Relaxed point defects in GePN3 (P21)

Each is one defect in a periodic cell, named by the atoms that it adds and removes. Nearby atoms may have rearranged, and its site needn't be the most stable one. Unless it was free, the lattice is the bulk crystal's, which may come from another functional.

One interstitial Ge atom (Ge17N48P16, charge +3, atomic moments summing to 0.8 μB), loosely relaxed in r2SCAN:
81
Lattice="10.7127 0 0.0242 -5.3262 0 9.3591 -2.6631 -9.5227 4.6795" pbc="T T T"
Ge 5.83 -0.013 0.844
Ge 0.483 -0.038 0.973
N 2.681 -1.87 2.129
N 8.079 -1.878 2.136
N -0.053 -4.297 2.541
N 5.318 -4.266 2.567
Ge 2.223 -2.412 3.734
Ge 7.632 -2.417 3.743
Ge 2.248 -7.103 3.753
Ge 7.569 -7.049 3.908
P 0.469 -4.714 3.942
P 5.829 -4.685 3.966
N 0.574 -6.353 4.287
N 5.913 -6.326 4.313
N 1.988 -4.165 4.266
N 7.366 -4.179 4.269
N 0.607 -1.578 4.308
N 5.972 -1.589 4.315
N -0.568 -8.717 5.013
N 4.827 -8.721 5.012
N -1.929 -1.785 5.041
N 3.405 -1.783 5.048
N -1.927 -6.496 5.138
N 3.402 -6.524 5.098
N -0.525 -3.964 5.067
N 4.831 -3.949 5.109
P -0.41 -7.081 5.428
P 4.899 -7.094 5.427
P -0.416 -2.332 5.403
P 4.904 -2.321 5.366
Ge -2.134 -0.026 5.508
Ge 3.08 -0.036 5.528
Ge 3.136 -4.761 5.619
Ge -2.184 -4.719 5.626
N 0.128 -6.707 6.828
N 5.425 -6.699 6.826
N 0.046 -1.868 6.806
N 5.38 -1.833 6.826
N -2.751 -9.062 7.227
N 2.7 -9.066 7.153
N 2.655 -4.292 7.246
N -2.711 -4.242 7.233
Ge -0.407 -2.402 8.417
P 3.197 -9.505 8.537
Ge -0.423 -7.109 8.451
Ge 4.957 -7.131 8.463
Ge 4.913 -2.424 8.48
P -2.189 -9.477 8.615
P -2.194 -4.699 8.624
P 3.157 -4.712 8.648
N -0.693 -8.884 8.918
N -0.673 -4.157 8.944
N 4.659 -8.892 9
N -2.08 -6.337 8.968
N 3.29 -6.343 9.047
N 4.685 -4.172 8.962
N -2.046 -1.585 9.007
N 3.286 -1.588 8.986
N 2.138 -8.781 9.668
N -3.188 -8.723 9.744
N -3.201 -3.967 9.748
N -4.585 -1.75 9.687
N 0.757 -1.774 9.732
N -4.604 -6.534 9.777
N 0.76 -6.52 9.82
N 2.158 -3.974 9.777
P -3.084 -7.076 10.093
P 2.239 -7.129 10.051
P -3.093 -2.34 10.085
P 2.255 -2.329 10.1
Ge -4.854 -4.767 10.286
Ge 0.47 -4.729 10.294
N 2.812 -7.181 11.55
N -2.564 -6.665 11.49
Ge 3.264 -9.24 11.706
N -5.431 -9.178 11.874
N 0.137 -9.063 11.862
P 0.508 -9.49 13.292
P -4.833 -9.499 13.351
N -3.347 -8.896 13.565
N 2.083 -8.917 13.626

One interstitial Ge atom (Ge17N48P16, charge +1, atomic moments summing to 0.6 μB), loosely relaxed in r2SCAN:
81
Lattice="10.7127 0 0.0242 -5.3262 0 9.3591 -2.6631 -9.5227 4.6795" pbc="T T T"
Ge 0.471 -0.003 0.94
Ge 5.847 -0.025 0.921
N 2.702 -1.91 2.142
N 8.077 -1.914 2.137
N -0.038 -4.303 2.542
N 5.331 -4.271 2.534
Ge 2.248 -7.136 3.765
Ge 7.571 -7.125 3.809
Ge 2.229 -2.388 3.766
Ge 7.602 -2.406 3.756
P 0.471 -4.715 3.947
P 5.823 -4.709 3.933
N 0.591 -6.346 4.307
N 5.917 -6.338 4.284
N 7.332 -4.159 4.283
N 1.977 -4.146 4.28
N 0.593 -1.585 4.314
N 5.945 -1.583 4.311
N 7.271 -8.837 4.463
N -0.547 -8.721 5.019
N 4.794 -3.965 5.033
N -1.939 -1.784 5.043
N 4.783 -8.715 5.051
N -1.936 -6.511 5.068
N 3.405 -6.513 5.085
N -0.546 -3.97 5.054
N 3.411 -1.768 5.09
P -0.434 -7.085 5.409
P 4.908 -7.079 5.41
P 4.909 -2.354 5.373
P -0.435 -2.338 5.406
Ge -2.224 -0.019 5.501
Ge -2.206 -4.756 5.592
Ge 3.141 -4.761 5.6
Ge 3.132 -0.001 5.584
N 0.069 -6.699 6.821
N 5.431 -6.632 6.799
N 5.445 -2.01 6.826
N 0.056 -1.911 6.812
N -2.672 -9.055 7.233
N 2.6 -9.099 7.188
N -2.704 -4.288 7.213
N 2.688 -4.272 7.227
Ge -0.439 -7.136 8.448
Ge 4.938 -7.113 8.418
Ge -0.417 -2.398 8.431
Ge 4.908 -2.423 8.489
P -2.187 -9.477 8.636
P 3.159 -9.475 8.572
P -2.202 -4.713 8.616
P 3.158 -4.717 8.633
N 4.68 -8.893 8.847
N -0.692 -4.153 8.946
N -0.695 -8.895 8.981
N -2.092 -6.344 8.98
N 3.265 -6.347 8.982
N 4.667 -4.168 8.991
N -2.061 -1.582 9.005
N 3.277 -1.587 8.994
N -3.226 -8.732 9.712
N 2.106 -8.715 9.653
N -3.221 -3.963 9.725
N 2.14 -3.975 9.738
N -4.604 -1.752 9.724
N 0.752 -1.782 9.75
N -4.622 -6.538 9.752
N 0.736 -6.516 9.773
P -3.112 -7.104 10.084
P 2.233 -7.091 10.07
P -3.105 -2.338 10.095
P 2.249 -2.345 10.096
Ge -4.865 -4.78 10.285
Ge 0.472 -4.752 10.27
N 2.782 -6.808 11.502
N -2.604 -6.693 11.489
Ge 3.602 -9.513 11.655
N -5.107 -9.048 11.907
N 0.135 -9.046 11.916
P -4.764 -9.476 13.378
P 0.514 -9.465 13.355
N -3.297 -8.892 13.683

N in place of one Ge atom (Ge15N49P16, charge +1), loosely relaxed in r2SCAN:
80
Lattice="10.7127 0 0.0242 -5.3262 0 9.3591 -2.6631 -9.5227 4.6795" pbc="T T T"
N 0.052 -0.3 0.979
N 8.039 -1.909 2.164
N 2.711 -1.847 2.187
N 5.281 -4.354 2.615
N 0.018 -4.249 2.561
Ge 2.27 -7.15 3.701
Ge 2.279 -2.393 3.802
Ge 7.561 -2.395 3.79
P 0.511 -0.016 3.84
Ge 7.683 -7.254 3.94
P 5.853 -4.751 4.002
P 0.514 -4.698 3.962
N 0.643 -6.308 4.296
N 7.354 -4.162 4.293
N 2.019 -4.132 4.309
N 0.575 -1.59 4.265
N 6.012 -6.39 4.404
N 5.921 -1.581 4.354
N 7.423 -9.112 4.589
N -0.409 -8.657 5.031
N 3.442 -6.52 5.029
N -1.952 -1.758 5.046
N 4.829 -8.744 5.119
N -1.88 -6.529 5.148
N -0.527 -3.95 5.058
N 4.83 -3.971 5.121
N 3.4 -1.752 5.143
P -0.356 -7.121 5.416
P 4.918 -7.1 5.449
P -0.462 -2.326 5.414
P 4.922 -2.333 5.473
Ge 3.126 -9.507 5.61
Ge -2.174 -4.763 5.59
Ge 3.17 -4.787 5.637
N -2.565 -9.291 6.821
N 0.151 -6.632 6.819
N 0.044 -1.878 6.811
N 5.344 -6.667 6.874
N 5.418 -1.895 6.883
N 2.628 -9.063 7.236
N -2.69 -4.195 7.184
N 2.658 -4.345 7.264
Ge -0.396 -7.063 8.424
Ge -0.478 -2.328 8.447
Ge 4.869 -7.121 8.501
Ge 4.852 -2.352 8.479
P 3.132 -9.47 8.639
P -2.24 -4.61 8.602
P 3.12 -4.704 8.696
P 3.17 -0.011 8.74
N -0.714 -8.878 8.882
N -2.103 -6.269 8.913
N 4.626 -8.891 8.982
N -0.739 -4.086 9.001
N 3.172 -1.634 8.997
N -2.153 -1.501 8.981
N 3.256 -6.316 9.121
N 4.618 -4.095 9.05
N -3.285 -8.693 9.371
N 2.096 -8.714 9.723
N -4.614 -6.483 9.732
N -3.324 -3.795 9.678
N 0.712 -6.528 9.836
N 2.068 -3.972 9.778
N 0.678 -1.763 9.805
N -4.775 -1.516 9.868
P -3.109 -7.08 9.969
P 2.168 -2.351 10.139
P -3.128 -2.177 10.14
Ge -4.879 -9.52 10.223
P 2.225 -7.112 10.187
Ge 0.487 -9.5 10.292
Ge 0.41 -4.758 10.323
Ge -4.882 -4.731 10.29
N -2.547 -6.848 11.39
N 2.749 -6.854 11.623
N -5.236 -8.979 11.844
N 0.274 -9.002 11.99
P -4.827 -9.369 13.302
N -3.246 -8.926 13.558

N in place of one Ge atom (Ge15N49P16, charge -1), loosely relaxed in r2SCAN:
80
Lattice="10.7127 0 0.0242 -5.3262 0 9.3591 -2.6631 -9.5227 4.6795" pbc="T T T"
N 2.808 -1.944 2.146
N 8.088 -1.906 2.144
N 0.005 -4.305 2.532
N 5.333 -4.312 2.564
Ge 7.61 -7.238 3.749
Ge 2.245 -7.155 3.775
Ge 2.314 -2.411 3.75
Ge 7.587 -2.396 3.761
P 0.498 -4.72 3.934
P 5.846 -4.728 3.968
P 0.544 -0.003 4.201
N 0.613 -6.328 4.319
N 5.963 -6.348 4.332
N 1.994 -4.14 4.296
N 7.345 -4.148 4.298
N 5.959 -1.577 4.346
N 0.612 -1.596 4.381
N 4.814 -8.714 5.021
N -1.942 -6.576 5.039
N -0.554 -3.98 5.027
N -1.943 -1.762 5.047
N -0.383 -8.696 5.108
N 3.428 -6.521 5.085
N 4.82 -3.967 5.07
N 3.443 -1.76 5.079
P -0.428 -7.148 5.394
P 4.936 -7.104 5.409
P -0.478 -2.382 5.451
P 4.941 -2.336 5.464
Ge 3.17 -9.5 5.59
Ge -2.193 -4.826 5.564
Ge 3.166 -4.765 5.609
Ge -2.257 -0.028 5.63
Ge 3.169 -0.008 5.624
N -2.416 -9.435 6.104
N 5.445 -6.746 6.836
N 0.008 -6.613 6.806
N -0.001 -1.961 6.846
N 5.424 -1.941 6.868
N -2.568 -9.278 7.23
N 2.689 -9.058 7.235
N -2.662 -4.326 7.191
N 2.639 -4.312 7.22
Ge -0.409 -7.084 8.43
Ge 4.917 -7.122 8.473
Ge -0.464 -2.357 8.498
P 3.169 -9.471 8.647
P -2.19 -4.694 8.618
P 3.175 -4.67 8.629
Ge 4.962 -2.234 8.561
N -0.671 -8.887 8.923
N 4.669 -8.891 8.999
N -2.087 -6.346 8.972
N 3.275 -6.319 8.987
N -0.683 -4.137 8.972
N 4.662 -4.085 8.953
N -2.109 -1.561 8.994
N 3.225 -1.573 8.958
N -3.254 -8.708 9.675
N -4.612 -6.486 9.746
N -3.191 -3.958 9.722
N 2.136 -3.943 9.734
N 2.142 -8.707 9.754
N 0.745 -6.508 9.763
N 0.73 -1.757 9.798
N -4.658 -1.836 9.925
P 2.262 -7.056 10.109
P -3.115 -7.043 10.09
P -3.153 -2.282 10.113
P 2.253 -2.303 10.082
Ge -4.869 -4.686 10.231
Ge 0.497 -4.741 10.289
N -2.594 -6.705 11.495
N 2.732 -6.598 11.504
N -0.324 -9.209 11.821
N -5.331 -9.026 11.919
P 0.447 -9.452 13.185
N 1.932 -8.97 13.277
P -4.852 -9.435 13.357
N -3.269 -8.942 13.57

N in place of one Ge atom (Ge15N49P16, charge -3), loosely relaxed in r2SCAN:
80
Lattice="10.7127 0 0.0242 -5.3262 0 9.3591 -2.6631 -9.5227 4.6795" pbc="T T T"
N 2.867 -2.042 2.157
N 8.089 -1.937 2.151
N 0.024 -4.363 2.535
N 5.384 -4.367 2.565
Ge 7.632 -7.287 3.741
Ge 2.241 -7.184 3.73
Ge 2.326 -2.413 3.779
Ge 7.642 -2.386 3.795
P 0.535 -4.742 3.942
P 0.53 -0.038 3.937
P 5.889 -4.742 3.98
N 0.653 -6.348 4.333
N 2.028 -4.163 4.298
N 7.377 -4.14 4.319
N 6.006 -6.362 4.371
N 0.714 -1.648 4.449
N 6 -1.589 4.375
N -1.867 -6.531 4.921
N 4.849 -8.71 5.043
N 3.422 -6.529 5.001
N -0.504 -3.99 5.04
N -1.865 -1.759 5.048
N -0.407 -8.715 5.111
N 4.847 -3.983 5.063
N 3.489 -1.785 5.11
P -0.417 -7.17 5.376
P 4.902 -7.084 5.4
P -0.383 -2.38 5.453
P 4.977 -2.357 5.493
Ge 3.188 -9.505 5.596
Ge -2.133 -4.83 5.554
Ge 3.194 -4.795 5.604
Ge -2.139 -0.008 5.635
Ge 3.133 -0.029 5.63
N -3.333 -8.219 6.156
N -0.037 -6.619 6.798
N 5.177 -6.575 6.838
N 0.019 -2.013 6.89
N 5.469 -2.015 6.902
N -3.649 -8.37 7.214
N -2.637 -4.406 7.192
N 2.652 -4.362 7.221
N 2.724 -9.084 7.258
Ge -0.404 -7.184 8.412
Ge 4.922 -7.139 8.482
Ge -0.477 -2.376 8.528
P -2.169 -4.748 8.632
P 3.198 -4.695 8.635
Ge 5.007 -2.238 8.613
P 3.199 -9.484 8.681
N -0.611 -8.951 8.913
N 4.705 -8.909 9.014
N -2.055 -6.396 8.979
N 3.287 -6.338 9.02
N -0.672 -4.162 8.99
N 4.673 -4.106 8.973
N -2.111 -1.575 9.011
N 3.24 -1.592 8.966
N -4.581 -6.521 9.725
N 0.756 -6.543 9.73
N -3.171 -4.001 9.713
N 2.144 -3.958 9.727
N -3.133 -8.754 9.839
N 2.167 -8.734 9.788
N 0.741 -1.766 9.81
N -4.641 -1.841 9.964
P -3.083 -7.115 10.096
P 2.262 -7.082 10.112
P -3.163 -2.302 10.137
P 2.264 -2.32 10.086
Ge -4.832 -4.723 10.229
Ge 0.516 -4.786 10.278
N -2.61 -6.626 11.488
N 2.693 -6.591 11.508
N -0.361 -9.246 11.843
N -5.34 -9.07 11.921
N 1.967 -9.037 13.147
P 0.467 -9.475 13.17
P -4.869 -9.452 13.369
N -3.269 -8.963 13.578

N in place of one Ge atom (Ge15N49P16, charge -5), loosely relaxed in r2SCAN:
80
Lattice="10.7127 0 0.0242 -5.3262 0 9.3591 -2.6631 -9.5227 4.6795" pbc="T T T"
N 8.084 -1.92 2.146
N 2.854 -2.106 2.179
N 0.125 -4.341 2.575
N 5.384 -4.317 2.55
Ge 2.296 -7.211 3.709
Ge 7.618 -7.33 3.835
Ge 2.339 -2.508 3.817
Ge 7.643 -2.375 3.792
P 0.486 -0.042 3.781
P 0.618 -4.762 3.986
P 5.886 -4.723 3.963
N 0.669 -6.389 4.303
N 6.019 -6.316 4.328
N 7.398 -4.137 4.291
N 2.095 -4.235 4.407
N 0.727 -1.657 4.409
N 6.008 -1.586 4.383
N 3.494 -6.621 4.922
N 4.799 -8.776 5.002
N -1.849 -6.562 4.975
N -1.843 -1.764 5.026
N -0.405 -8.735 5.087
N -0.477 -4.004 5.052
N 4.864 -3.976 5.057
N 3.494 -1.78 5.094
P -0.383 -7.192 5.371
P -0.354 -2.374 5.424
P 5.059 -7.106 5.471
Ge -2.113 -4.834 5.531
P 4.971 -2.367 5.488
Ge 3.177 -9.514 5.564
Ge -2.143 0 5.587
Ge 3.117 -0.027 5.585
Ge 3.352 -5.006 5.804
N 6.632 -7.736 6.17
N 0.049 -6.657 6.788
N 4.77 -6.189 6.793
N 0.023 -1.999 6.868
N 5.46 -2.047 6.906
N 2.712 -9.127 7.236
N -2.614 -4.41 7.179
N 2.609 -4.334 7.293
N -3.958 -7.789 7.36
Ge 5.127 -7.127 8.33
Ge -0.374 -7.192 8.405
Ge -0.461 -2.384 8.506
P -2.151 -4.756 8.622
Ge 5.006 -2.256 8.624
P 3.208 -9.471 8.669
P 3.204 -4.736 8.687
N -0.642 -8.961 8.864
N 4.692 -8.893 9.001
N -2.013 -6.386 8.975
N -0.651 -4.173 8.967
N 4.672 -4.108 9.025
N -2.097 -1.599 9.025
N 3.23 -1.637 8.952
N 3.35 -6.356 9.08
N 0.781 -6.553 9.738
N -3.151 -4.015 9.701
N -3.144 -8.76 9.766
N 2.16 -8.74 9.768
N -4.556 -6.509 9.762
N 2.16 -3.982 9.79
N 0.739 -1.794 9.803
N -4.627 -1.862 9.964
P -3.062 -7.127 10.064
P 2.31 -7.093 10.135
P -3.154 -2.327 10.144
P 2.263 -2.339 10.089
Ge 0.521 -4.799 10.28
Ge -4.813 -4.73 10.253
N -2.546 -6.69 11.456
N 2.693 -6.673 11.566
N -0.317 -9.259 11.827
N -5.348 -9.135 11.895
P 0.46 -9.508 13.188
N 1.968 -9.086 13.239
P -4.869 -9.477 13.347
N -3.281 -8.999 13.536

N in place of one Ge atom (Ge15N49P16, charge +2, atomic moments summing to 0.7 μB), loosely relaxed in r2SCAN:
80
Lattice="10.7127 0 0.0242 -5.3262 0 9.3591 -2.6631 -9.5227 4.6795" pbc="T T T"
N 0.042 -0.308 0.989
Ge 5.818 0 0.958
N 8.039 -1.893 2.159
N 2.704 -1.82 2.187
N 5.26 -4.348 2.616
N 0.003 -4.234 2.555
Ge 2.29 -7.129 3.705
Ge 2.285 -2.387 3.803
Ge 7.552 -2.391 3.779
P 0.506 -0.023 3.841
Ge 7.656 -7.247 3.939
P 0.51 -4.673 3.952
P 5.839 -4.744 4.002
N 0.644 -6.292 4.285
N 7.347 -4.159 4.277
N 2.02 -4.129 4.302
N 0.574 -1.593 4.266
N 6.004 -6.384 4.406
N 5.918 -1.577 4.353
N 7.423 -9.111 4.601
N -0.443 -8.638 4.942
N 3.442 -6.511 5.039
N -1.956 -1.763 5.044
N 4.831 -8.743 5.124
N -1.886 -6.515 5.147
N -0.525 -3.95 5.07
N 4.829 -3.966 5.129
N 3.399 -1.753 5.152
P -0.37 -7.085 5.364
P -0.461 -2.321 5.417
P 4.917 -7.097 5.457
P 4.926 -2.327 5.478
Ge -2.221 0 5.499
Ge 3.168 -4.776 5.642
Ge -2.194 -4.736 5.582
N -2.547 -9.287 6.824
N 0.203 -6.813 6.806
N 0.038 -1.863 6.814
N 5.351 -6.664 6.878
N 5.432 -1.882 6.884
N 2.62 -9.059 7.239
N -2.702 -4.197 7.185
N 2.628 -4.357 7.267
Ge -0.462 -2.347 8.444
Ge -0.405 -7.081 8.457
Ge 4.866 -7.111 8.503
Ge 4.849 -2.353 8.471
P 3.119 -9.468 8.644
P -2.244 -4.612 8.601
P 3.113 -4.706 8.696
P 3.17 -0.012 8.743
N -0.723 -8.883 8.9
N -2.105 -6.277 8.905
N 4.61 -8.88 8.985
N -0.731 -4.104 8.984
N 4.615 -4.097 9.037
N 3.171 -1.636 8.99
N -2.147 -1.508 8.985
N 3.256 -6.315 9.127
N -3.297 -8.698 9.371
N 2.085 -8.714 9.724
N -4.614 -6.481 9.74
N -3.319 -3.798 9.686
N 0.718 -6.525 9.84
N 2.069 -3.974 9.787
N 0.679 -1.769 9.804
N -4.781 -1.514 9.869
P -3.112 -7.084 9.97
P 2.174 -2.354 10.138
P -3.135 -2.181 10.148
P 2.231 -7.116 10.191
Ge 0.484 -9.505 10.308
Ge 0.41 -4.756 10.33
Ge -4.891 -4.726 10.286
N -2.529 -6.868 11.388
N 2.767 -6.869 11.629
N -5.129 -8.976 11.836
N 0.276 -8.989 12
P -4.776 -9.403 13.287
N -3.259 -8.895 13.625

N in place of one Ge atom (Ge15N49P16, charge -2, atomic moments summing to 0.7 μB), loosely relaxed in r2SCAN:
80
Lattice="10.7127 0 0.0242 -5.3262 0 9.3591 -2.6631 -9.5227 4.6795" pbc="T T T"
N 2.84 -1.989 2.128
N 8.06 -1.931 2.135
N 0.001 -4.332 2.527
N 5.351 -4.35 2.557
Ge 2.308 -2.405 3.733
Ge 7.63 -7.269 3.756
Ge 2.258 -7.161 3.775
Ge 7.6 -2.391 3.764
P 0.512 -4.727 3.928
P 5.864 -4.738 3.968
P 0.512 -0.011 4.15
N 0.648 -6.328 4.326
N 2.006 -4.141 4.283
N 7.353 -4.139 4.301
N 5.966 -1.579 4.343
N 5.99 -6.353 4.352
N 0.633 -1.604 4.388
N -1.88 -6.517 4.931
N 4.828 -8.715 5.021
N -0.535 -3.974 5.024
N -1.924 -1.76 5.046
N -0.404 -8.698 5.115
N 3.444 -6.526 5.077
N 4.83 -3.968 5.062
N 3.446 -1.766 5.067
P -0.427 -7.152 5.375
P 4.948 -7.105 5.416
P -0.449 -2.377 5.443
P 4.943 -2.336 5.462
Ge 3.182 -9.506 5.571
Ge -2.169 -4.823 5.55
Ge 3.175 -4.768 5.593
Ge -2.239 -0.026 5.647
Ge 3.158 -0.013 5.601
N -2.946 -8.415 6.627
N 5.41 -6.721 6.849
N -0.018 -6.592 6.788
N 0.009 -1.97 6.852
N 5.413 -1.947 6.868
N 2.718 -9.067 7.223
N -2.655 -4.357 7.182
N 2.639 -4.333 7.208
N -2.988 -9.372 7.318
Ge -0.429 -7.117 8.397
Ge 4.919 -7.125 8.488
Ge -0.482 -2.361 8.497
P 3.181 -9.476 8.64
P -2.188 -4.713 8.617
P 3.18 -4.681 8.619
Ge 4.984 -2.231 8.58
N -0.677 -8.911 8.891
N 4.665 -4.101 8.938
N 3.225 -1.585 8.946
N 4.679 -8.896 9.008
N -2.088 -6.365 8.972
N 3.272 -6.329 8.988
N -0.68 -4.147 8.963
N -2.118 -1.557 8.983
N 2.14 -8.716 9.731
N 0.734 -6.526 9.726
N -3.175 -3.985 9.718
N 2.136 -3.954 9.72
N -3.222 -8.723 9.766
N -4.603 -6.498 9.757
N 0.728 -1.764 9.782
N -4.656 -1.847 9.927
P -3.103 -7.056 10.108
P 2.244 -7.071 10.092
P -3.175 -2.283 10.102
P 2.25 -2.313 10.068
Ge -4.856 -4.681 10.221
Ge 0.498 -4.763 10.272
N -2.581 -6.674 11.505
N 2.691 -6.627 11.495
N -0.254 -9.182 11.83
N -5.354 -9.025 11.926
P 0.495 -9.457 13.204
P -4.87 -9.428 13.368
N 1.984 -8.999 13.367
N -3.271 -8.948 13.563

N in place of one Ge atom (Ge15N49P16, charge -4, atomic moments summing to 0.7 μB), loosely relaxed in r2SCAN:
80
Lattice="10.7127 0 0.0242 -5.3262 0 9.3591 -2.6631 -9.5227 4.6795" pbc="T T T"
N 8.079 -1.929 2.148
N 2.869 -2.081 2.168
N 0.09 -4.352 2.557
N 5.387 -4.343 2.558
Ge 2.264 -7.205 3.7
Ge 7.635 -7.304 3.797
Ge 2.336 -2.47 3.797
Ge 7.639 -2.386 3.791
P 0.516 -0.04 3.82
P 0.587 -4.757 3.967
P 5.889 -4.734 3.974
N 0.657 -6.377 4.31
N 7.393 -4.145 4.302
N 6.026 -6.336 4.36
N 2.069 -4.206 4.368
N 0.715 -1.655 4.401
N 6.006 -1.591 4.384
N 3.476 -6.569 4.896
N 4.81 -8.749 5.034
N -1.864 -6.56 4.981
N -0.484 -3.998 5.042
N -1.856 -1.764 5.027
N -0.406 -8.733 5.084
N 4.86 -3.985 5.069
N 3.492 -1.787 5.101
P -0.394 -7.192 5.377
P 4.979 -7.107 5.426
P -0.366 -2.372 5.423
Ge -2.115 -4.83 5.542
P 4.972 -2.366 5.494
Ge 3.166 -9.518 5.572
Ge -2.136 -0.007 5.594
Ge 3.128 -0.034 5.603
Ge 3.275 -4.927 5.709
N 6.801 -7.827 6.25
N 0.035 -6.654 6.79
N 4.802 -6.34 6.814
N 0.03 -2 6.864
N 5.452 -2.014 6.907
N 2.699 -9.124 7.241
N -2.625 -4.412 7.183
N 2.621 -4.352 7.259
N -3.834 -7.886 7.372
Ge -0.374 -7.19 8.406
Ge 5.034 -7.135 8.405
Ge -0.463 -2.387 8.5
P -2.149 -4.757 8.623
Ge 5.007 -2.262 8.618
P 3.198 -9.484 8.666
P 3.208 -4.727 8.66
N -0.622 -8.957 8.885
N 4.699 -8.905 8.985
N -2.02 -6.394 8.971
N -0.65 -4.173 8.97
N 4.683 -4.118 8.992
N -2.099 -1.593 9.009
N 3.24 -1.619 8.964
N 3.336 -6.352 9.067
N 0.78 -6.552 9.738
N -4.561 -6.514 9.74
N -3.147 -4.018 9.706
N -3.132 -8.767 9.789
N 2.169 -8.741 9.776
N 2.163 -3.977 9.762
N 0.741 -1.786 9.795
N -4.622 -1.874 9.958
P -3.065 -7.13 10.065
P 2.297 -7.093 10.126
P -3.145 -2.324 10.139
P 2.263 -2.334 10.086
Ge -4.811 -4.73 10.242
Ge 0.524 -4.794 10.279
N -2.578 -6.666 11.456
N 2.704 -6.65 11.545
N -0.277 -9.233 11.853
N -5.352 -9.116 11.891
P 0.49 -9.491 13.213
P -4.872 -9.472 13.341
N 1.986 -9.048 13.316
N -3.278 -8.988 13.541

N in place of one Ge atom (Ge15N49P16, charge -6, atomic moments summing to 0.7 μB), loosely relaxed in r2SCAN:
80
Lattice="10.7127 0 0.0242 -5.3262 0 9.3591 -2.6631 -9.5227 4.6795" pbc="T T T"
N 2.844 -2.109 2.182
N 8.063 -1.923 2.156
N 5.392 -4.191 2.536
N 0.137 -4.377 2.555
Ge 2.304 -7.216 3.704
P 0.508 -0.034 3.738
Ge 2.34 -2.503 3.829
Ge 7.619 -2.375 3.8
P 5.849 -4.701 3.936
Ge 7.564 -7.369 4.019
P 0.622 -4.765 3.976
N 5.891 -6.294 4.173
N 0.694 -6.387 4.303
N 7.37 -4.136 4.305
N 2.091 -4.23 4.414
N 0.724 -1.658 4.398
N 6.006 -1.566 4.411
N 3.469 -6.631 4.937
N 4.786 -8.772 5.015
N -1.782 -6.522 4.967
N -0.482 -3.999 5.035
N -1.846 -1.766 5.021
N -0.411 -8.724 5.074
N 4.841 -3.97 5.059
N 3.488 -1.766 5.106
P -0.352 -7.179 5.378
P 5.087 -7.089 5.433
P -0.354 -2.372 5.413
Ge -2.123 -4.827 5.53
P 4.96 -2.364 5.499
Ge 3.171 -9.499 5.579
Ge 3.122 -0.009 5.604
Ge 3.339 -5.026 5.829
N 6.673 -7.515 5.975
N 0.109 -6.677 6.8
N 4.728 -6.253 6.804
N 5.451 -2.065 6.92
N 0.018 -2.002 6.862
N -3.863 -7.856 7.215
N -2.602 -4.389 7.182
N 2.689 -9.134 7.253
N 2.604 -4.362 7.321
Ge 5.343 -7.235 8.203
Ge -0.336 -7.18 8.424
Ge -0.467 -2.375 8.506
P 3.103 -0.004 8.524
P -2.141 -4.751 8.621
Ge 4.981 -2.243 8.638
P 3.203 -9.443 8.688
P 3.197 -4.774 8.725
N -0.627 -8.949 8.872
N 4.704 -8.885 8.99
N -1.983 -6.374 8.976
N -0.647 -4.164 8.967
N 4.661 -4.104 9.029
N 3.195 -1.658 8.958
N -2.112 -1.597 9.024
N 3.333 -6.344 9.167
N -3.138 -8.757 9.709
N -4.53 -6.53 9.717
N -3.153 -4.021 9.702
N 2.165 -8.729 9.798
N 0.762 -6.557 9.809
N 2.146 -3.979 9.805
N 0.719 -1.783 9.81
P -3.038 -7.131 10.04
N -4.636 -1.869 9.974
P -3.165 -2.333 10.149
P 2.236 -2.346 10.102
Ge -4.796 -9.52 10.247
P 2.321 -7.076 10.225
Ge -4.824 -4.759 10.224
Ge 0.513 -4.79 10.298
N -2.542 -6.716 11.443
N 2.66 -6.746 11.682
N -0.341 -9.277 11.842
N -5.326 -9.142 11.881
N 1.957 -9.152 13.23
P -4.872 -9.474 13.343
N -3.286 -9.003 13.538

P in place of one Ge atom (Ge15N48P17, charge +1), loosely relaxed in r2SCAN:
80
Lattice="10.7127 0 0.0242 -5.3262 0 9.3591 -2.6631 -9.5227 4.6795" pbc="T T T"
P 0.527 -0.003 0.836
Ge 5.796 -0.003 0.936
N 2.731 -1.926 2.162
N 8.055 -1.897 2.169
N -0.022 -4.295 2.553
N 5.3 -4.309 2.57
Ge 2.22 -7.15 3.763
Ge 7.597 -7.151 3.83
Ge 2.249 -2.404 3.787
Ge 7.566 -2.383 3.787
P 0.463 -4.718 3.962
P 5.818 -4.718 3.972
N 0.556 -6.362 4.309
N 5.943 -6.356 4.343
N 1.974 -4.162 4.303
N 7.325 -4.148 4.294
N 0.575 -1.588 4.272
N 5.923 -1.58 4.341
N 7.412 -8.934 4.481
N -0.684 -8.767 5.008
N 4.808 -8.731 5.082
N -1.957 -6.507 5.118
N 3.401 -6.53 5.078
N -0.554 -3.958 5.063
N 4.799 -3.966 5.083
N -1.954 -1.768 5.064
N 3.396 -1.763 5.118
P -0.465 -7.092 5.432
P 4.902 -7.095 5.436
P -0.447 -2.32 5.402
P 4.909 -2.333 5.449
Ge -2.206 -0.001 5.542
Ge 3.148 -4.775 5.626
Ge -2.218 -4.735 5.596
N 0.097 -6.768 6.829
N 5.397 -6.679 6.844
N 0.06 -1.883 6.804
N 5.414 -1.908 6.854
N -2.427 -9.229 7.016
N 2.639 -9.069 7.236
N -2.703 -4.261 7.218
N 2.671 -4.306 7.255
Ge -0.415 -2.378 8.432
P -2.146 -9.503 8.547
Ge -0.408 -7.124 8.48
Ge 4.907 -7.135 8.47
Ge 4.926 -2.363 8.477
P 3.145 -9.472 8.641
P -2.206 -4.68 8.62
P 3.162 -4.697 8.67
N -0.699 -8.888 8.996
N 4.648 -8.9 8.969
N -2.083 -6.321 8.97
N -0.694 -4.133 8.967
N 4.667 -4.11 9.021
N -2.08 -1.584 8.987
N 3.276 -1.589 9.029
N 3.281 -6.324 9.05
N -3.264 -8.714 9.515
N 2.125 -8.716 9.735
N -4.612 -6.518 9.746
N -3.252 -3.916 9.719
N -4.586 -1.592 9.738
N 0.751 -6.512 9.8
N 2.128 -3.955 9.765
N 0.738 -1.756 9.761
P -3.111 -7.11 10.038
P 2.255 -7.096 10.138
P -3.087 -2.3 10.111
P 2.235 -2.328 10.127
Ge 0.496 -9.518 10.306
Ge -4.873 -4.767 10.289
Ge 0.47 -4.749 10.3
N -2.597 -6.813 11.468
N 2.774 -6.745 11.556
N -5.312 -9.059 11.864
N 0.194 -9.015 11.97
P -4.867 -9.492 13.276
P 0.544 -9.488 13.394
N -3.409 -8.887 13.702
